Relaxed surfaces of Tl4Nb4O13 (Pmma)

Miller indices refer to the conventional cell with roughly a = 7.5 Å, b = 7.5 Å, c = 10.6 Å. A slab's termination, or an adsorbate's site, needn't be the most stable one. Unless it was free, the lattice is the bulk crystal's, which may come from another functional.

A (100) slab (16 Nb, 52 O and 16 Tl atoms), relaxed in r2SCAN+rVV10 with the first 38 atoms held:
84
Lattice="7.4631 0 0 0 10.6467 0 0 0 29.7736" pbc="T T F"
Tl 0 0 11.63
Nb 3.732 0 11.63
Nb 0 5.323 11.63
Tl 3.732 5.323 11.63
O 2.276 1.295 12.075
O 5.187 1.295 12.075
O 1.375 3.983 12.137
O 6.088 3.983 12.137
O 0 1.895 13.497
Nb 1.851 2.651 13.497
Nb 5.612 2.651 13.497
O 3.732 3.219 13.497
O 0 5.983 13.497
Tl 1.985 7.92 13.497
Tl 5.478 7.92 13.497
O 0 9.613 13.497
O 3.732 10.039 13.497
O 2.276 1.295 14.918
O 5.187 1.295 14.918
O 1.375 3.983 14.856
O 6.088 3.983 14.856
Tl 0 0 15.363
Nb 3.732 0 15.363
Nb 0 5.323 15.363
Tl 3.732 5.323 15.363
O 2.276 9.351 15.808
O 5.187 9.351 15.808
O 1.375 6.664 15.87
O 6.088 6.664 15.87
O 3.732 0.607 17.229
O 0 1.033 17.229
Tl 1.985 2.727 17.229
Tl 5.478 2.727 17.229
O 0 4.663 17.229
O 3.732 7.428 17.229
Nb 1.851 7.996 17.229
Nb 5.612 7.996 17.229
O 0 8.751 17.229
O 3.733 0.879 6.771
O 0.001 4.424 6.77
Tl 3.732 6.755 6.793
Tl 0 0.011 7.592
Nb 0.001 5.524 8.106
O 5.92 6.619 8.149
O 2.198 9.285 8.088
O 5.266 9.285 8.088
Nb 3.732 10.392 8.082
O 1.545 6.62 8.15
O 3.732 7.457 9.539
O 0 8.612 9.572
O 3.732 0.696 9.722
Tl 1.898 2.667 9.749
Tl 5.565 2.667 9.747
O 0 4.547 9.74
Nb 1.847 7.987 9.686
Nb 5.609 7.984 9.686
O -0.001 1.058 9.909
O 1.362 6.632 10.947
O 6.101 6.631 10.946
O 2.324 9.332 10.99
O 5.141 9.333 10.989
O 5.226 9.392 18.536
O 6.082 6.705 18.571
O 1.447 6.786 18.595
O 2.158 9.394 18.557
Tl 7.416 0 19.047
Nb 3.726 10.435 19.2
Nb 0.031 5.59 19.381
O 2.375 1.085 19.685
O 1.479 4.359 19.672
O 5.075 0.922 19.999
O 7.418 2.148 19.998
Tl 3.904 5.823 20.092
O 6.174 4.514 20.249
O 3.798 3.256 20.482
Nb 1.861 2.708 20.627
Nb 5.638 2.656 20.787
Tl 1.646 8.282 20.759
O 3.481 9.283 20.791
O 0.004 9.694 20.832
O 0.366 6.646 20.93
O 1.629 2.663 22.326
Tl 5.639 10.159 22.429
O 5.761 2.253 22.468

A (011) slab (16 Nb, 52 O and 16 Tl atoms), relaxed in r2SCAN+rVV10 with the first 22 atoms held:
84
Lattice="7.4658 0 0 0 13.002 0 0 0 27.0024" pbc="T T F"
O 5.599 3.79 12.293
O 0.507 12.618 12.341
O 3.226 12.618 12.341
O 4.178 6.2 12.381
O 7.021 6.2 12.381
O 1.866 10.12 12.413
O 5.599 9.414 12.908
Tl 1.866 5.195 13.441
Tl 0 2.067 13.501
Tl 3.733 2.067 13.501
Nb 5.599 5.334 13.507
Tl 0 8.568 13.501
Tl 3.733 8.568 13.501
Nb 1.866 11.801 13.496
Tl 5.599 11.94 13.561
O 1.866 7.722 14.094
O 5.599 7.016 14.589
O 0.445 10.935 14.622
O 3.288 10.935 14.622
O 1.866 0.343 14.709
O 4.24 4.517 14.661
O 6.959 4.517 14.661
Tl 5.432 7.399 7.528
Nb 5.587 1.056 7.647
Tl 1.849 11.528 7.688
O 2.109 3.253 7.975
Tl 1.498 5.109 8.068
O 4.19 0.198 8.334
O 6.986 0.191 8.322
O 5.623 2.677 8.354
O 3.38 6.492 8.523
O 0.246 6.649 8.483
O 1.878 9.225 8.543
O 1.871 0.418 9.995
O 0.507 11.093 9.995
O 3.236 11.085 9.997
O 6.997 4.536 10.064
O 5.574 6.991 10.056
Tl 5.604 9.752 10.126
O 4.204 4.5 10.156
Nb 1.914 9.598 10.284
Tl 1.941 2.993 10.444
Nb 5.637 3.31 10.441
Nb 3.656 6.428 10.366
Nb 7.396 6.552 10.473
Nb 0.044 12.888 10.515
Nb 3.709 12.908 10.521
O 4.269 1.744 10.672
O 6.942 1.752 10.687
O 1.811 5.925 10.709
O 5.601 12.367 10.684
O 3.28 8.319 10.881
O 0.415 8.363 10.886
O 4.148 8.772 16.117
O 7.013 8.816 16.122
O 0.536 2.39 16.331
O 3.209 2.381 16.316
O 1.868 4.769 16.318
O 5.544 11.21 16.294
Nb 3.777 4.247 16.488
Nb 7.442 4.228 16.482
Nb 3.663 10.583 16.529
Nb 1.904 0.823 16.561
Tl 5.674 1.14 16.558
Nb 7.389 10.707 16.637
Nb 5.647 7.537 16.718
O 0.471 12.636 16.847
Tl 1.871 7.383 16.877
O 1.841 10.145 16.946
O 3.265 12.599 16.939
O 5.604 3.716 17.008
O 4.24 6.042 17.007
O 6.969 6.05 17.006
O 5.611 7.911 18.46
O 3.979 10.486 18.52
O 7.113 10.643 18.48
O 1.89 1.456 18.648
O 0.457 3.936 18.669
O 3.254 3.942 18.681
Tl 5.23 12.026 18.935
O 5.841 0.88 19.027
Tl 5.582 5.607 19.314
Nb 1.854 3.077 19.356
Tl 1.699 9.737 19.475

A (100) slab (16 Nb, 52 O and 16 Tl atoms), relaxed in r2SCAN+rVV10 with the first 29 atoms held:
84
Lattice="7.4631 0 0 0 10.6467 0 0 0 28.3524" pbc="T T F"
O 1.375 6.664 12.482
O 6.088 6.664 12.482
O 2.276 9.351 12.544
O 5.187 9.351 12.544
Tl 0 0 12.989
Nb 3.732 0 12.989
Nb 0 5.323 12.989
Tl 3.732 5.323 12.989
O 2.276 1.295 13.435
O 5.187 1.295 13.435
O 1.375 3.983 13.497
O 6.088 3.983 13.497
O 0 1.895 14.856
Nb 1.851 2.651 14.856
Nb 5.612 2.651 14.856
O 3.732 3.219 14.856
O 0 5.983 14.856
Tl 1.985 7.92 14.856
Tl 5.478 7.92 14.856
O 0 9.613 14.856
O 3.732 10.039 14.856
O 1.375 3.983 16.215
O 6.088 3.983 16.215
O 2.276 1.295 16.277
O 5.187 1.295 16.277
Tl 0 0 16.722
Nb 3.732 0 16.722
Nb 0 5.323 16.722
Tl 3.732 5.323 16.722
O 0 2.362 6.882
O 3.732 2.857 6.962
Tl 1.83 8.296 7.163
Tl 5.633 8.296 7.163
O 0 6.089 7.429
O 3.732 10.375 7.452
Nb 1.846 2.611 7.575
Nb 5.617 2.611 7.575
O 0 9.685 7.664
O 1.51 4.052 8.574
O 5.953 4.052 8.574
O 2.052 1.362 8.838
O 5.411 1.362 8.838
Tl 3.732 5.848 8.783
Nb 0 5.621 9.154
Nb 3.732 10.458 9.263
Tl 0 10.496 9.494
O 1.431 6.735 9.703
O 6.033 6.735 9.703
O 2.291 9.304 9.661
O 5.172 9.304 9.661
O 3.732 0.643 11.091
O 0 4.72 11.09
O 3.732 7.399 11.08
O 0 8.708 11.114
O 0 1.042 11.188
Nb 1.868 7.984 11.238
Nb 5.595 7.984 11.238
Tl 1.991 2.818 11.256
Tl 5.472 2.818 11.256
O 2.29 9.387 17.138
O 5.173 9.387 17.138
O 1.361 6.635 17.192
O 6.102 6.635 17.192
O 0 1.294 18.351
O 3.732 7.27 18.482
O 3.732 0.704 18.609
O 0 4.516 18.55
Nb 1.884 7.932 18.711
Nb 5.58 7.932 18.711
O 0 8.957 18.66
Tl 2.003 2.834 18.781
Tl 5.46 2.834 18.781
O 1.291 6.775 19.991
O 6.172 6.775 19.991
O 2.511 9.161 19.992
O 4.952 9.161 19.992
Tl 0 0.132 20.217
Nb 3.732 0.027 20.314
Nb 0 5.151 20.357
O 2.037 0.8 20.884
O 5.426 0.8 20.884
O 1.443 4.316 21.058
O 6.02 4.316 21.058
Tl 3.732 5.625 21.301

A (111) slab (24 Nb, 78 O and 24 Tl atoms), relaxed in r2SCAN+rVV10 with the first 46 atoms held:
126
Lattice="10.5564 0 0 -5.2763 11.8832 0 0 0 28.946" pbc="T T F"
O 1.318 8.325 11.783
O 2.023 3.045 12.098
O 5.89 3.035 12.119
O -3.96 9.479 12.355
O -1.346 8.672 12.631
Nb 2.636 1.253 12.695
Tl 7.914 1.253 12.695
Nb -0.002 7.194 12.695
Tl 5.276 7.194 12.695
O 1.342 5.717 12.76
O 3.956 4.91 13.036
O -2.027 11.344 13.293
O 4.663 11.354 13.272
O -1.322 6.064 13.608
O 3.967 2.181 13.841
Tl -0.087 3.616 13.773
O 6.571 5.179 13.844
Tl 2.553 9.675 13.831
Nb 5.265 3.652 13.873
Nb -2.651 9.574 13.864
O 1.316 1.258 14.171
O 3.956 7.534 14.337
O -3.356 7.78 14.431
O 0.712 7.758 14.475
O 6.594 2.552 14.812
O -3.949 10.49 15.014
Nb -0.004 0.081 15.06
Tl 5.274 0.081 15.06
O 9.222 1.554 15.105
Nb -2.642 6.022 15.06
Tl 2.636 6.022 15.06
O -1.322 9.492 15.307
O 4.561 4.286 15.645
O 8.628 4.265 15.688
O 1.316 4.51 15.783
O 3.956 10.786 15.949
Nb 0.007 8.393 16.246
Tl 2.72 2.369 16.288
Nb 7.924 2.47 16.256
O -1.298 6.866 16.275
Tl 5.36 8.428 16.347
O 1.305 9.863 16.279
O 6.594 5.98 16.512
O 0.61 0.69 16.848
O 7.299 0.701 16.827
O 1.316 7.134 17.084
Tl 7.26 6.447 7.049
O 6.292 8.775 7.087
Tl 0.141 9.177 7.667
O 4.018 10.892 7.691
O 1.199 11.692 7.656
O 8.778 1.656 8.221
O -1.229 6.951 8.153
Nb 5.114 9.473 8.237
Tl 3.775 5.452 8.362
O 4.436 1.988 8.534
Tl -2.225 11.681 8.518
Nb 2.558 11.814 8.734
O -1.062 4.353 8.765
O 3.99 8.095 8.793
O 1.309 7.33 9.145
Nb 8.249 3.047 9.34
O 6.597 3.897 9.321
Nb -0.116 6.068 9.322
Tl 1.024 2.294 9.605
O 2.132 10.051 9.633
O -1.29 9.754 9.752
O 6.117 9.981 9.751
O 6.905 1.363 9.959
O 1.375 4.824 9.989
Nb 5.125 2.4 10.107
O 4 3.99 10.387
Nb 2.667 8.348 10.38
O 4.03 11.78 10.484
Tl -2.685 8.541 10.628
O -0.886 6.486 10.968
O 3.346 6.578 10.95
O 3.986 1.254 11.159
O 8.804 3.208 11.179
O 6.699 6.769 11.181
O 1.35 0.342 11.473
Nb 2.638 4.812 11.523
O 4.042 9.142 11.468
Tl 0.085 10.796 11.53
Nb 5.241 10.894 11.516
Tl 7.54 4.845 11.793
O 6.586 3.379 17.407
Nb 5.183 4.774 17.447
O 3.945 6.351 17.378
Tl -2.805 10.868 17.394
Tl 0.218 4.929 17.549
Nb 2.693 10.85 17.537
O 9.277 2.551 17.695
O 3.224 8.979 17.943
O -0.734 8.95 18.024
O 3.999 3.804 18.458
Tl 5.284 1.397 18.6
Tl -2.78 7.272 18.59
Nb 2.699 7.296 18.628
O 3.969 11.714 18.595
O 1.331 2.85 18.663
Nb 0.007 1.377 18.75
O -1.238 5.239 19.042
O 1.385 10.785 19
O 6.132 5.366 19.226
O 1.919 5.508 19.196
O 1.319 0.065 19.544
Tl 8.101 3.599 19.516
Nb -0.015 9.481 19.659
O 1.349 8.145 19.799
O 4.056 7.336 20.026
O -1.048 11.208 20.039
O 6.826 2.202 20.176
Nb 2.418 3.761 20.162
O -0.803 1.92 20.28
Nb 5.12 5.95 20.724
Nb 2.737 0.18 20.784
O 3.144 2.008 20.776
O -1.082 8.724 20.922
Tl 8.019 0.292 21.082
O 3.866 4.662 21.216
O 1.122 3.916 21.318
Tl 0.024 6.174 21.27
O 6.245 6.545 21.944
O -2.944 11.274 22.31
Tl -2.754 8.729 22.805

A (101) slab (16 Nb, 52 O and 16 Tl atoms), relaxed in r2SCAN+rVV10 with the first 30 atoms held:
84
Lattice="7.4631 0 0 0 13.0035 0 0 0 27.0411" pbc="T T F"
Nb 1.851 1.189 11.637
Nb 5.612 1.189 11.637
Tl 0 4.431 11.631
Nb 3.732 4.431 11.631
Nb 1.851 7.673 11.625
Nb 5.612 7.673 11.625
Nb 0 10.932 11.631
Tl 3.732 10.932 11.631
O 2.276 5.747 12.01
O 5.187 5.747 12.01
O 3.732 8.138 11.951
O 1.375 12.321 11.986
O 6.088 12.321 11.986
O 0 1.807 12.071
O 3.732 3.856 13.508
O 1.375 7.983 13.503
O 6.088 7.983 13.503
O 0 10.401 13.538
O 2.276 1.482 13.579
O 5.187 1.482 13.579
O 0 4.205 13.753
Tl 0 2.287 14.688
Nb 3.732 2.287 14.688
Tl 1.985 5.592 14.725
Tl 5.478 5.592 14.725
Nb 0 8.789 14.688
Tl 3.732 8.789 14.688
Tl 1.985 11.986 14.65
Tl 5.478 11.986 14.65
O 0 0.37 15.623
O 7.458 0.051 7.162
O 3.733 8.232 7.475
O 2.136 5.853 7.695
O 5.33 5.853 7.694
O 0.003 8.542 8.105
Tl 3.727 0.362 8.385
Tl 2.009 3.56 8.364
Tl 5.46 3.566 8.359
Nb 3.734 6.621 8.389
Tl 1.982 9.587 8.521
Tl 5.488 9.58 8.521
Tl 0.007 6.553 8.672
Nb 7.458 0.052 8.895
O 1.518 0.89 9.648
O 0.001 4.577 9.556
O 7.457 11.323 9.602
O 5.94 0.9 9.652
O 3.735 4.899 9.773
O 2.333 7.489 9.772
O 5.13 7.492 9.771
O 0 7.033 11.228
O 3.732 0.686 11.276
O 2.275 3.059 11.257
O 5.186 3.059 11.277
O 1.378 9.597 11.269
O 6.084 9.597 11.267
O 2.112 3.08 15.767
O 3.589 0.622 15.922
O 4.978 3.009 15.852
O 7.447 7.382 15.884
O 6.009 9.729 15.877
O 1.396 9.753 15.901
Nb 1.805 3.42 17.589
O 1.27 5.237 17.589
O 5.931 5.336 17.642
Nb 3.633 0.255 17.74
O 7.375 2.849 17.651
Nb 1.757 9.878 17.714
Nb 5.633 9.907 17.677
O 3.668 9.502 17.754
O 4.998 11.81 17.805
Tl 7.387 0.328 17.929
O 2.292 11.813 18.011
O 2.19 1.507 18.236
Nb 5.513 3.49 18.241
O 3.521 3.863 18.237
Nb 7.327 6.637 18.181
O 7.383 10.515 18.248
O 4.993 1.436 18.315
O 1.33 8.162 18.282
O 5.96 8.157 18.288
Tl 3.625 6.613 18.938
O 7.447 6.29 19.847
O 5.803 3.664 19.91
